Relaxed crystal structures

NbSe3 (P21/m), relaxed in r2SCAN+rVV10:
{"group": "P2_1/m", "cell": {"a": 10.087, "b": 3.495, "c": 15.586, "beta": 108.17}, "sites": [["Nb", "2e", 0.0351, 0.25, 0.3825], ["Nb", "2e", 0.3338, 0.25, 0.0389], ["Nb", "2e", 0.3886, 0.25, 0.7066], ["Se", "2e", 0.1235, 0.25, 0.5671], ["Se", "2e", 0.406, 0.25, 0.2241], ["Se", "2e", 0.4619, 0.25, 0.906], ["Se", "2e", 0.5807, 0.25, 0.4124], ["Se", "2e", 0.7551, 0.25, 0.586], ["Se", "2e", 0.7784, 0.25, 0.2518], ["Se", "2e", 0.8281, 0.25, 0.0754], ["Se", "2e", 0.8394, 0.25, 0.9254], ["Se", "2e", 0.934, 0.25, 0.7368]]}
